Relaxed structures: amorphous Ho0.6Si0.4O1.7 on 4H-SiC

The learned potential PET-MAD made the insulator by melting and quenching. DFT then relaxed each cell, the stacks only partly.

A periodic stack with two interfaces, and hydrogen caps where the channel is cut (C120H24Ho22O75Si135), relaxed in r2SCAN:
376
Lattice="9.2284 5.328 0 -9.2284 5.328 0 0 0 44.9752" pbc="T T T"
Si -9.189 5.325 0.025
Si -4.624 7.934 0.027
Si 4.642 7.945 0.043
Si -2.987 5.314 0.084
C -0.015 7.098 0.541
C 0.024 1.762 0.629
C -4.555 4.407 0.629
C -1.476 4.407 0.641
C 1.565 4.41 0.604
C 4.638 4.402 0.602
C -6.154 7.032 0.588
C -3.056 7.104 0.632
C 3.091 7.056 0.604
C 6.164 7.062 0.618
C 1.587 9.735 0.614
C -1.516 9.762 0.632
Si 0.006 1.779 2.504
Si -7.678 4.437 2.506
Si -4.606 4.435 2.521
Si -1.519 4.432 2.513
Si 1.539 4.433 2.491
Si 4.617 4.434 2.503
Si -6.159 7.085 2.494
Si -3.069 7.11 2.518
Si -0.009 7.103 2.479
Si 3.076 7.091 2.505
Si 6.155 7.094 2.512
Si -1.536 9.765 2.512
C -1.538 0.888 3.142
C 1.538 0.888 3.142
C -6.152 3.552 3.142
C -3.076 3.552 3.142
C 0 3.552 3.142
C 3.076 3.552 3.142
C 6.152 3.552 3.142
C -4.614 6.216 3.142
C -1.538 6.216 3.142
C 1.538 6.216 3.142
C 4.614 6.216 3.142
C 0 8.88 3.142
Si -1.538 0.888 5.036
Si 1.538 0.888 5.036
Si -6.152 3.552 5.036
Si -3.076 3.552 5.036
Si 0 3.552 5.036
Si 3.076 3.552 5.036
Si 6.152 3.552 5.036
Si -4.614 6.216 5.036
Si -1.538 6.216 5.036
Si 1.538 6.216 5.036
Si 4.614 6.216 5.036
Si 0 8.88 5.036
C -3.076 1.776 5.666
C 0 1.776 5.666
C 3.076 1.776 5.666
C -7.69 4.44 5.666
C -4.614 4.44 5.666
C -1.538 4.44 5.666
C 1.538 4.44 5.666
C 4.614 4.44 5.666
C 7.69 4.44 5.666
C -3.076 7.104 5.666
C 0 7.104 5.666
C 3.076 7.104 5.666
Si -3.076 1.776 7.554
Si 0 1.776 7.554
Si 3.076 1.776 7.554
Si -7.69 4.44 7.554
Si -4.614 4.44 7.554
Si -1.538 4.44 7.554
Si 1.538 4.44 7.554
Si 4.614 4.44 7.554
Si 7.69 4.44 7.554
Si -3.076 7.104 7.554
Si 0 7.104 7.554
Si 3.076 7.104 7.554
C 0 0 8.178
C -4.614 2.664 8.178
C -1.538 2.664 8.178
C 1.538 2.664 8.178
C 4.614 2.664 8.178
C -6.152 5.328 8.178
C -3.076 5.328 8.178
C 0 5.328 8.178
C 3.076 5.328 8.178
C 6.152 5.328 8.178
C -1.538 7.992 8.178
C 1.538 7.992 8.178
Si 0 0 10.071
Si -4.614 2.664 10.071
Si -1.538 2.664 10.071
Si 1.538 2.664 10.071
Si 4.614 2.664 10.071
Si -6.152 5.328 10.071
Si -3.076 5.328 10.071
Si 0 5.328 10.071
Si 3.076 5.328 10.071
Si 6.152 5.328 10.071
Si -1.538 7.992 10.071
Si 1.538 7.992 10.071
C -3.076 1.776 10.702
C 0 1.776 10.702
C 3.076 1.776 10.702
C -7.69 4.44 10.702
C -4.614 4.44 10.702
C -1.538 4.44 10.702
C 1.538 4.44 10.702
C 4.614 4.44 10.702
C 7.69 4.44 10.702
C -3.076 7.104 10.702
C 0 7.104 10.702
C 3.076 7.104 10.702
H -3.076 1.776 11.772
H 0 1.776 11.772
H 3.076 1.776 11.772
H -7.69 4.44 11.772
H -4.614 4.44 11.772
H -1.538 4.44 11.772
H 1.538 4.44 11.772
H 4.614 4.44 11.772
H 7.69 4.44 11.772
H -3.076 7.104 11.772
H 0 7.104 11.772
H 3.076 7.104 11.772
H -3.076 1.776 15.632
H 0 1.776 15.632
H 3.076 1.776 15.632
H -7.69 4.44 15.632
H -4.614 4.44 15.632
H -1.538 4.44 15.632
H 1.538 4.44 15.632
H 4.614 4.44 15.632
H 7.69 4.44 15.632
H -3.076 7.104 15.632
H 0 7.104 15.632
H 3.076 7.104 15.632
C -3.076 1.776 16.702
C 0 1.776 16.702
C 3.076 1.776 16.702
C -7.69 4.44 16.702
C -4.614 4.44 16.702
C -1.538 4.44 16.702
C 1.538 4.44 16.702
C 4.614 4.44 16.702
C 7.69 4.44 16.702
C -3.076 7.104 16.702
C 0 7.104 16.702
C 3.076 7.104 16.702
Si 0 0 17.333
Si -4.614 2.664 17.333
Si -1.538 2.664 17.333
Si 1.538 2.664 17.333
Si 4.614 2.664 17.333
Si -6.152 5.328 17.333
Si -3.076 5.328 17.333
Si 0 5.328 17.333
Si 3.076 5.328 17.333
Si 6.152 5.328 17.333
Si -1.538 7.992 17.333
Si 1.538 7.992 17.333
C 0 0 19.227
C -4.614 2.664 19.227
C -1.538 2.664 19.227
C 1.538 2.664 19.227
C 4.614 2.664 19.227
C -6.152 5.328 19.227
C -3.076 5.328 19.227
C 0 5.328 19.227
C 3.076 5.328 19.227
C 6.152 5.328 19.227
C -1.538 7.992 19.227
C 1.538 7.992 19.227
Si -3.076 1.776 19.85
Si 0 1.776 19.85
Si 3.076 1.776 19.85
Si -7.69 4.44 19.85
Si -4.614 4.44 19.85
Si -1.538 4.44 19.85
Si 1.538 4.44 19.85
Si 4.614 4.44 19.85
Si 7.69 4.44 19.85
Si -3.076 7.104 19.85
Si 0 7.104 19.85
Si 3.076 7.104 19.85
C -3.076 1.776 21.738
C 0 1.776 21.738
C 3.076 1.776 21.738
C -7.69 4.44 21.738
C -4.614 4.44 21.738
C -1.538 4.44 21.738
C 1.538 4.44 21.738
C 4.614 4.44 21.738
C 7.69 4.44 21.738
C -3.076 7.104 21.738
C 0 7.104 21.738
C 3.076 7.104 21.738
Si -1.538 0.888 22.369
Si 1.538 0.888 22.369
Si -6.152 3.552 22.369
Si -3.076 3.552 22.369
Si 0 3.552 22.369
Si 3.076 3.552 22.369
Si 6.152 3.552 22.369
Si -4.614 6.216 22.369
Si -1.538 6.216 22.369
Si 1.538 6.216 22.369
Si 4.614 6.216 22.369
Si 0 8.88 22.369
C -1.538 0.888 24.262
C 1.538 0.888 24.262
C -6.152 3.552 24.262
C -3.076 3.552 24.262
C 0 3.552 24.262
C 3.076 3.552 24.262
C 6.152 3.552 24.262
C -4.614 6.216 24.262
C -1.538 6.216 24.262
C 1.538 6.216 24.262
C 4.614 6.216 24.262
C 0 8.88 24.262
Si -3.072 1.781 24.904
Si -0.013 1.784 24.914
Si 3.071 1.776 24.856
Si -4.614 4.439 24.902
Si -1.544 4.44 24.901
Si 1.547 4.443 24.892
Si 4.615 4.436 24.89
Si 7.685 4.446 24.894
Si -3.082 7.113 24.882
Si -0.004 7.111 24.904
Si 3.061 7.111 24.903
Si 1.528 9.77 24.903
C 3.046 1.783 26.703
C -3.091 1.803 26.817
C -0.048 1.826 26.838
C 4.605 4.447 26.787
C -7.727 4.466 26.799
C -4.62 4.453 26.843
C -1.563 4.465 26.813
C 1.55 4.461 26.799
C 7.666 4.477 26.772
C -3.114 7.144 26.759
C -0.036 7.128 26.801
C 3.022 7.14 26.806
Si 1.527 2.674 27.369
Si 4.561 2.661 27.38
Si -0.002 5.348 27.36
Si 6.142 5.34 27.403
Si -6.188 5.351 27.354
Si -3.081 5.405 27.398
Si 3.09 5.36 27.412
Si -1.59 8.037 27.418
Si 4.577 7.991 27.404
Si -0.045 0.042 27.451
Si -1.582 2.713 27.513
Si 1.462 8.04 27.486
O 4.323 2.511 29.021
O 1.707 2.551 29.005
O 0.075 5.22 28.969
O -6.177 5.526 29.002
O -3.039 5.616 29.021
O -1.655 8.144 29.019
O 9.077 5.372 29.059
O 3.346 5.474 29.056
O 5.997 5.458 29.076
O 4.525 7.757 29.076
O 1.33 8.15 29.134
O -1.708 2.812 29.194
Si 2.991 1.738 29.599
Si 4.686 6.169 29.718
Ho -0.421 9.165 30.378
Si 0.145 5.421 30.545
Si -2.668 5.914 30.542
Si -1.719 3.189 30.776
Ho 2.786 8.083 30.833
O -1.141 6.381 30.921
O 1.477 6.068 31.081
O -0.26 3.933 31.188
O -2.814 4.388 31.177
O -6.388 6.897 31.174
O 4.561 6.562 31.267
O -3.638 6.856 31.431
O -7.689 4.51 31.535
O 4.199 4.008 31.684
O -1.853 2.079 31.926
Si -3.951 8.32 32.189
Si -7.034 5.868 32.269
O -2.379 9.012 32.266
Ho 2.725 5.356 32.794
O 2.646 7.521 32.841
O 1.119 1.344 33.143
O -5.826 5.185 33.157
Ho -0.286 2.991 33.468
Ho 5.945 6.484 33.504
O -4.323 7.803 33.694
Ho -3.638 5.655 33.769
Si -1.684 8.73 33.795
O -0.19 9.348 33.852
O 1.016 4.676 33.967
O -1.715 7.14 34.036
Ho 1.959 8.979 34.198
O -1.782 4.507 34.277
O 4.192 5.398 34.469
O -4.231 2.686 34.643
O 6.685 4.42 34.767
O -1.567 1.746 34.881
Ho -0.197 6.02 35.222
O 1.742 7.197 35.49
Ho 4.588 3.604 35.594
Ho 8.617 5.33 35.825
O -7.553 5.219 35.876
O -3.922 5.544 35.872
Ho -2.786 3.567 36.016
Ho 3.738 6.854 36.124
O -0.624 8.297 36.401
O 2.818 2.34 36.556
O -0.781 4.409 36.977
Si -7.34 6.381 36.974
O -3.2 8.211 37.189
O 3.937 5.011 37.324
O 0.372 1.371 37.487
O -4.272 2.742 37.492
Si -1.649 8.554 37.572
Ho -4.313 6.418 37.815
O 7.52 4.841 37.928
O -6.466 5.85 38.337
Ho 2.355 3.951 38.516
Si -1.239 4.507 38.533
O -2.803 5.009 38.548
O 4.076 2.798 38.992
O -1.354 7.778 38.957
Ho 5.312 4.558 39.241
O -0.055 5.469 39.184
Ho -0.877 0.94 39.521
O -1.378 3.196 39.512
Ho -3.839 3.023 39.555
Si -6.905 6.399 39.895
O 6.149 6.452 39.863
O 1.589 2.529 40.001
Si -0.601 6.81 40.016
O -8.126 5.388 40.191
O 3.098 5.035 40.294
O 0.654 7.462 40.735
O -5.661 6.396 40.912
O -1.723 6.228 40.984
O 3.328 8.441 41.121
O 7.945 4.661 41.171
O 5.648 3.55 41.276
O -3.746 4.315 41.443
Ho 2.385 6.555 41.811
Ho 3.072 3.296 41.917
Ho -3.657 6.624 41.888
Ho 0.785 9.44 41.892
Ho -1.388 4.26 42.141
Si -5.041 3.815 42.329
Si 6.832 4.174 42.258
O -5.869 4.952 43.225
O -1.77 8.249 43.21
O 1.615 2.662 43.277
O 3.118 5.156 43.282
O 6.223 5.243 43.307
O 0.111 5.282 43.254
O 1.606 7.955 43.332
O -1.57 2.628 43.358
O -9.142 5.296 43.409
O -2.811 5.393 43.444
O -4.693 7.82 43.373
O 4.583 7.948 43.351
Si 1.544 2.629 44.898
Si -6.086 5.241 44.938
Si 0.053 5.3 44.899
Si 3.099 5.261 44.939
Si -1.562 8.028 44.917
Si -1.516 2.617 44.967
Si 6.181 5.298 44.967
Si 1.555 7.962 44.969

A periodic stack with two interfaces, and hydrogen caps where the channel is cut (C120H24Ho22O75Si135), relaxed in r2SCAN:
376
Lattice="9.2284 5.328 0 -9.2284 5.328 0 0 0 46.6209" pbc="T T T"
Si -6.181 5.286 0.006
Si -1.569 7.99 0.019
Si -1.577 2.653 0.054
Si 6.134 5.342 0.087
Si 4.579 7.994 0.106
C -0.01 1.786 0.59
C -1.56 4.423 0.622
C 4.587 4.436 0.578
C 7.683 4.442 0.606
C 1.535 4.462 0.607
C -6.135 7.091 0.605
C -3.087 7.082 0.602
C -0.034 7.095 0.583
C 3.037 7.111 0.609
C 1.499 9.761 0.621
C -4.636 4.428 0.66
C 6.126 7.108 0.702
Si 0 1.778 2.499
Si -4.617 4.438 2.529
Si -1.54 4.435 2.51
Si 1.54 4.448 2.49
Si 4.601 4.436 2.498
Si -6.144 7.102 2.501
Si -3.078 7.097 2.507
Si -0.005 7.102 2.494
Si 3.063 7.104 2.505
Si -1.533 9.767 2.511
Si 1.529 9.765 2.503
Si -3.079 1.78 2.558
C -1.538 0.888 3.142
C 1.538 0.888 3.142
C -6.152 3.552 3.142
C -3.076 3.552 3.142
C 0 3.552 3.142
C 3.076 3.552 3.142
C 6.152 3.552 3.142
C -4.614 6.216 3.142
C -1.538 6.216 3.142
C 1.538 6.216 3.142
C 4.614 6.216 3.142
C 0 8.88 3.142
Si -1.538 0.888 5.036
Si 1.538 0.888 5.036
Si -6.152 3.552 5.036
Si -3.076 3.552 5.036
Si 0 3.552 5.036
Si 3.076 3.552 5.036
Si 6.152 3.552 5.036
Si -4.614 6.216 5.036
Si -1.538 6.216 5.036
Si 1.538 6.216 5.036
Si 4.614 6.216 5.036
Si 0 8.88 5.036
C -3.076 1.776 5.666
C 0 1.776 5.666
C 3.076 1.776 5.666
C -7.69 4.44 5.666
C -4.614 4.44 5.666
C -1.538 4.44 5.666
C 1.538 4.44 5.666
C 4.614 4.44 5.666
C 7.69 4.44 5.666
C -3.076 7.104 5.666
C 0 7.104 5.666
C 3.076 7.104 5.666
Si -3.076 1.776 7.554
Si 0 1.776 7.554
Si 3.076 1.776 7.554
Si -7.69 4.44 7.554
Si -4.614 4.44 7.554
Si -1.538 4.44 7.554
Si 1.538 4.44 7.554
Si 4.614 4.44 7.554
Si 7.69 4.44 7.554
Si -3.076 7.104 7.554
Si 0 7.104 7.554
Si 3.076 7.104 7.554
C 0 0 8.178
C -4.614 2.664 8.178
C -1.538 2.664 8.178
C 1.538 2.664 8.178
C 4.614 2.664 8.178
C -6.152 5.328 8.178
C -3.076 5.328 8.178
C 0 5.328 8.178
C 3.076 5.328 8.178
C 6.152 5.328 8.178
C -1.538 7.992 8.178
C 1.538 7.992 8.178
Si 0 0 10.071
Si -4.614 2.664 10.071
Si -1.538 2.664 10.071
Si 1.538 2.664 10.071
Si 4.614 2.664 10.071
Si -6.152 5.328 10.071
Si -3.076 5.328 10.071
Si 0 5.328 10.071
Si 3.076 5.328 10.071
Si 6.152 5.328 10.071
Si -1.538 7.992 10.071
Si 1.538 7.992 10.071
C -3.076 1.776 10.702
C 0 1.776 10.702
C 3.076 1.776 10.702
C -7.69 4.44 10.702
C -4.614 4.44 10.702
C -1.538 4.44 10.702
C 1.538 4.44 10.702
C 4.614 4.44 10.702
C 7.69 4.44 10.702
C -3.076 7.104 10.702
C 0 7.104 10.702
C 3.076 7.104 10.702
H -3.076 1.776 11.772
H 0 1.776 11.772
H 3.076 1.776 11.772
H -7.69 4.44 11.772
H -4.614 4.44 11.772
H -1.538 4.44 11.772
H 1.538 4.44 11.772
H 4.614 4.44 11.772
H 7.69 4.44 11.772
H -3.076 7.104 11.772
H 0 7.104 11.772
H 3.076 7.104 11.772
H -3.076 1.776 15.632
H 0 1.776 15.632
H 3.076 1.776 15.632
H -7.69 4.44 15.632
H -4.614 4.44 15.632
H -1.538 4.44 15.632
H 1.538 4.44 15.632
H 4.614 4.44 15.632
H 7.69 4.44 15.632
H -3.076 7.104 15.632
H 0 7.104 15.632
H 3.076 7.104 15.632
C -3.076 1.776 16.702
C 0 1.776 16.702
C 3.076 1.776 16.702
C -7.69 4.44 16.702
C -4.614 4.44 16.702
C -1.538 4.44 16.702
C 1.538 4.44 16.702
C 4.614 4.44 16.702
C 7.69 4.44 16.702
C -3.076 7.104 16.702
C 0 7.104 16.702
C 3.076 7.104 16.702
Si 0 0 17.333
Si -4.614 2.664 17.333
Si -1.538 2.664 17.333
Si 1.538 2.664 17.333
Si 4.614 2.664 17.333
Si -6.152 5.328 17.333
Si -3.076 5.328 17.333
Si 0 5.328 17.333
Si 3.076 5.328 17.333
Si 6.152 5.328 17.333
Si -1.538 7.992 17.333
Si 1.538 7.992 17.333
C 0 0 19.227
C -4.614 2.664 19.227
C -1.538 2.664 19.227
C 1.538 2.664 19.227
C 4.614 2.664 19.227
C -6.152 5.328 19.227
C -3.076 5.328 19.227
C 0 5.328 19.227
C 3.076 5.328 19.227
C 6.152 5.328 19.227
C -1.538 7.992 19.227
C 1.538 7.992 19.227
Si -3.076 1.776 19.85
Si 0 1.776 19.85
Si 3.076 1.776 19.85
Si -7.69 4.44 19.85
Si -4.614 4.44 19.85
Si -1.538 4.44 19.85
Si 1.538 4.44 19.85
Si 4.614 4.44 19.85
Si 7.69 4.44 19.85
Si -3.076 7.104 19.85
Si 0 7.104 19.85
Si 3.076 7.104 19.85
C -3.076 1.776 21.738
C 0 1.776 21.738
C 3.076 1.776 21.738
C -7.69 4.44 21.738
C -4.614 4.44 21.738
C -1.538 4.44 21.738
C 1.538 4.44 21.738
C 4.614 4.44 21.738
C 7.69 4.44 21.738
C -3.076 7.104 21.738
C 0 7.104 21.738
C 3.076 7.104 21.738
Si -1.538 0.888 22.369
Si 1.538 0.888 22.369
Si -6.152 3.552 22.369
Si -3.076 3.552 22.369
Si 0 3.552 22.369
Si 3.076 3.552 22.369
Si 6.152 3.552 22.369
Si -4.614 6.216 22.369
Si -1.538 6.216 22.369
Si 1.538 6.216 22.369
Si 4.614 6.216 22.369
Si 0 8.88 22.369
C -1.538 0.888 24.262
C 1.538 0.888 24.262
C -6.152 3.552 24.262
C -3.076 3.552 24.262
C 0 3.552 24.262
C 3.076 3.552 24.262
C 6.152 3.552 24.262
C -4.614 6.216 24.262
C -1.538 6.216 24.262
C 1.538 6.216 24.262
C 4.614 6.216 24.262
C 0 8.88 24.262
Si 7.692 4.444 24.849
Si 0.004 1.775 24.867
Si -7.679 4.445 24.914
Si -4.613 4.441 24.934
Si -1.539 4.43 24.91
Si 1.546 4.444 24.901
Si 4.609 4.449 24.902
Si -6.139 7.107 24.902
Si -3.083 7.085 24.887
Si 0.011 7.098 24.86
Si 3.08 7.103 24.925
Si 6.144 7.106 24.893
C 0.008 1.766 26.723
C -3.069 1.775 26.781
C -4.608 4.447 26.834
C -1.525 4.42 26.823
C -7.671 4.452 26.822
C 1.563 4.452 26.775
C 4.634 4.458 26.792
C -6.1 7.123 26.764
C -3.064 7.059 26.845
C 0.023 7.096 26.769
C 3.083 7.097 26.813
C -1.526 9.764 26.781
Si -1.522 7.966 27.076
Si -1.514 2.636 27.349
Si 1.57 2.659 27.347
Si -9.191 5.343 27.367
Si 0.026 5.306 27.412
Si 6.15 5.337 27.379
Si 4.644 2.698 27.471
Si 3.096 5.322 27.479
Si -6.139 5.381 27.472
Si 1.561 8.001 27.473
Si 4.608 7.988 27.482
Si -3.059 5.259 27.554
O 1.53 2.554 28.91
O -0.191 0.123 29.022
O 4.837 2.859 29.045
O 0.014 5.372 29.024
O -1.504 2.423 29.058
O -4.585 2.668 29.088
O 3.152 5.272 29.125
O 6.374 5.426 29.071
O -6.163 5.475 29.101
O 1.459 7.926 29.061
O -3.015 5.091 29.192
Si 7.725 6.191 29.628
Ho -4.895 4.33 30.371
Ho 1.58 6.247 30.402
Ho -1.145 4.307 30.597
Ho 4.555 4.219 30.662
Ho 1.888 1.79 30.782
O 0.853 3.664 31.088
O -1.373 0.927 31.227
O 3.819 2.433 31.531
O 2.909 8.023 31.564
O -0.287 6.069 31.693
O 6.703 3.935 31.755
O -6.631 5.229 31.903
O 2.682 5.279 32.2
O 5.427 6.097 32.236
O 0.409 8.922 32.187
Si 6.896 5.443 32.313
Si 1.962 9.139 32.325
O -3.894 4.889 32.358
O -1.172 3.535 32.703
Ho -1.229 7.68 32.7
Ho 0.858 4.295 33.087
Ho -5.164 6.567 33.227
O 1.826 2.191 33.328
Ho 3.665 6.801 33.261
O 7.563 5.518 33.807
Ho -2.725 4.046 33.905
O 2.425 8.808 33.897
O -3.284 7.619 33.958
O -1.403 5.942 34.332
O -4.235 2.53 34.741
Si 1.673 2.005 34.933
Si -2.613 6.704 35.116
O 0.147 8.375 35.141
O 2.07 6.564 35.175
Si -1.16 0.677 35.281
O 0.39 1.067 35.285
Si 1.797 8.174 35.28
O -6.208 6.572 35.434
O 1.474 3.531 35.46
O -3.657 5.531 35.526
O -2.02 1.969 35.796
Si -3.636 2.123 36.181
O 7.872 4.8 36.362
O -2.095 7.591 36.378
Si -0.836 8.604 36.438
O 2.497 8.902 36.511
Ho -5.315 5.127 36.896
Ho 1.463 5.125 36.9
O 5.001 6.196 36.965
O -3.798 3.383 37.241
O -0.454 4.857 37.494
O 0.074 8.194 37.702
Ho -2.214 4.468 38.536
O -4.186 5.685 38.767
O 2.639 5.32 38.853
Ho 4.797 6.917 38.951
Si 0.732 8.645 39.119
O -7.981 4.814 39.188
O 2.023 7.672 39.544
O -2.626 2.695 39.628
Si 1.966 6.092 40.11
O -0.475 8.255 40.183
O 5.706 5.581 40.272
O 0.371 5.764 40.309
Si -3.988 6.31 40.295
O -2.239 6.099 40.377
O -4.388 7.844 40.436
Si -0.786 6.804 40.866
Ho -7.237 5.263 41.193
Ho -1.942 1.524 41.324
O -4.847 5.362 41.314
Ho 4.663 4.321 41.496
O 2.884 5.936 41.453
O -0.132 0.263 42.06
O -0.992 3.175 42.436
O -0.588 6.933 42.45
O 2.344 1.611 42.485
O 1.965 8.9 42.459
O 6.273 3.998 42.913
O 5.691 6.98 42.871
O -3.13 6.769 43.023
Ho 0.008 9.057 43.422
Ho -1.557 5.072 43.485
Ho -5.169 6.131 43.528
Ho 0.459 1.914 43.554
Ho 2.951 7.207 43.554
Si -3.017 8.093 43.929
Si 6.041 7.047 44.431
O -0.006 0.053 44.917
O 3.074 5.535 44.889
O -4.393 7.967 44.896
O 1.417 7.985 44.93
O -1.691 8.093 44.93
O -1.821 2.52 44.97
O 1.691 2.705 45.03
O -6.173 5.138 45.031
O -3.175 5.163 44.98
O -0.128 5.226 44.964
O 4.71 7.853 45.03
O 6.139 5.564 45.074
Si 3.044 5.35 46.501
Si 0 0.016 46.564
Si 1.567 2.69 46.614
Si -3.111 5.275 46.596
Si -0.021 5.298 46.57
Si -4.607 7.986 46.61
Si 1.492 7.995 46.576
